Relaxed surfaces of Y2Pd6B (Fm-3m)

Miller indices refer to the conventional cell with roughly a = 8.4 Å. A slab's termination, or an adsorbate's site, needn't be the most stable one. Unless it was free, the lattice is the bulk crystal's, which may come from another functional.

A (111) slab (3 B, 18 Pd and 6 Y atoms), relaxed in r2SCAN:
27
Lattice="5.9065 0 0 -2.9533 5.1152 0 0 0 27.4153" pbc="T T F"
Y 0 0 7.609
Pd 2.953 0.037 7.667
Pd 1.509 2.539 7.667
Pd 4.398 2.539 7.667
B 0 3.41 8.824
Y 2.953 1.705 9.997
Pd 0 1.665 10.134
Pd -1.512 4.283 10.134
Pd 1.512 4.283 10.134
Pd 1.449 0.837 12.472
Pd 4.457 0.837 12.472
Y 0 3.41 12.511
Pd 2.953 3.442 12.472
B 2.953 1.705 13.708
Y 0 0 14.904
Pd -1.449 2.573 14.943
Pd 1.449 2.573 14.943
Pd 0 5.084 14.943
Pd 0 1.746 17.282
Pd -1.442 4.242 17.282
Pd 1.442 4.242 17.282
Y 2.953 1.705 17.418
B 0 0 18.591
Pd 1.509 0.871 19.748
Pd 4.398 0.871 19.748
Pd 2.953 3.373 19.748
Y 0 3.41 19.806

A (100) slab (3 B, 18 Pd and 6 Y atoms), relaxed in r2SCAN with the first 9 atoms held:
27
Lattice="5.9065 0 0 0 5.9065 0 0 0 25.7921" pbc="T T F"
Pd 1.441 1.441 11.827
Pd 4.466 1.441 11.827
B 2.953 2.953 11.827
Pd 1.441 4.466 11.827
Pd 4.466 4.466 11.827
Pd 0 0 13.864
Y 2.953 0 13.915
Y 0 2.953 13.915
Pd 2.953 2.953 13.966
B 0 0 7.711
Pd 1.482 1.482 7.721
Pd 4.424 1.482 7.721
Pd 1.482 4.424 7.721
Pd 4.424 4.424 7.721
Y 2.953 0 9.672
Y 0 2.953 9.672
Pd 2.953 2.953 9.694
Pd 0 0 9.844
B 0 0 15.996
Pd 1.507 1.507 16.009
Pd 4.399 1.507 16.009
Pd 1.507 4.399 16.009
Pd 4.399 4.399 16.009
Pd 2.953 2.953 17.894
Pd 0 0 18.047
Y 2.953 0 18.199
Y 0 2.953 18.199

A (331) slab (6 B, 36 Pd and 12 Y atoms), relaxed in r2SCAN:
54
Lattice="5.9065 0 0 2.9533 12.8729 0 0 0 27.826" pbc="T T F"
Pd 1.5 1.205 7.818
Pd 4.406 1.205 7.818
Y 2.953 3.523 8.715
Pd 5.907 3.561 8.756
B 5.907 1.494 9.203
Y 5.907 12.33 9.548
Pd 1.445 5.837 9.589
Pd 4.462 5.837 9.589
Pd 2.953 12.294 9.7
Y 5.907 8.132 10.464
Pd 2.953 8.204 10.496
Pd 1.542 1.789 10.686
Pd 4.364 1.789 10.686
B 2.953 6.151 11.004
Pd 4.414 10.516 11.357
Pd 7.399 10.516 11.357
Y 5.907 4.166 11.514
Pd 2.953 4.078 11.653
Pd 2.953 0.053 12.446
Y 5.907 0.003 12.472
Pd 4.458 6.44 12.546
Pd 7.355 6.44 12.546
B 5.907 10.835 12.853
Y 2.953 8.817 13.303
Pd 5.907 8.77 13.353
Pd 1.488 2.381 13.464
Pd 4.419 2.381 13.464
Pd 4.419 11.17 14.362
Pd 7.394 11.17 14.362
Y 2.953 4.733 14.523
Pd 5.907 4.78 14.473
B 5.907 2.716 14.973
Pd 4.458 7.11 15.281
Pd 7.355 7.11 15.281
Pd 5.907 0.624 15.38
Y 2.953 0.675 15.354
Pd 2.953 9.473 16.173
Y 5.907 9.385 16.312
Pd 1.492 3.035 16.469
Pd 4.414 3.035 16.469
B 2.953 7.399 16.822
Pd 4.364 11.762 17.14
Pd 7.449 11.762 17.14
Pd 2.953 5.346 17.33
Y 5.907 5.419 17.362
Pd 2.953 1.256 18.126
Pd 4.462 7.713 18.237
Pd 7.351 7.713 18.237
Y 5.907 1.221 18.278
B 5.907 12.056 18.623
Y 2.953 10.027 19.111
Pd 5.907 9.99 19.07
Pd 4.406 12.345 20.008
Pd 7.407 12.345 20.008

A (110) slab (4 B, 24 Pd and 8 Y atoms), relaxed in r2SCAN:
36
Lattice="5.9065 0 0 0 8.3531 0 0 0 27.1849" pbc="T T F"
Pd 1.492 0 7.743
Pd 4.415 0 7.743
Y 2.953 2.03 9.125
Y 2.953 6.323 9.125
B 0 0 9.161
Pd 0 2.121 9.262
Pd 0 6.232 9.262
Pd 1.47 4.177 10.531
Pd 4.436 4.177 10.531
Pd 1.524 0 10.72
Pd 4.383 0 10.72
Pd 2.953 2.05 12.103
Y 0 2.121 12.098
B 2.953 4.177 12.063
Y 0 6.232 12.098
Pd 2.953 6.303 12.103
Pd 1.492 0 13.568
Pd 4.414 0 13.568
Pd 1.461 4.177 13.617
Pd 4.446 4.177 13.617
B 0 0 15.122
Pd 0 2.127 15.082
Y 2.953 2.055 15.087
Pd 0 6.226 15.082
Y 2.953 6.298 15.087
Pd 1.429 4.177 16.465
Pd 4.477 4.177 16.465
Pd 1.483 0 16.654
Pd 4.423 0 16.654
Pd 2.953 2.055 17.923
Pd 2.953 6.298 17.923
B 2.953 4.177 18.024
Y 0 2.146 18.06
Y 0 6.207 18.06
Pd 1.462 4.177 19.442
Pd 4.445 4.177 19.442
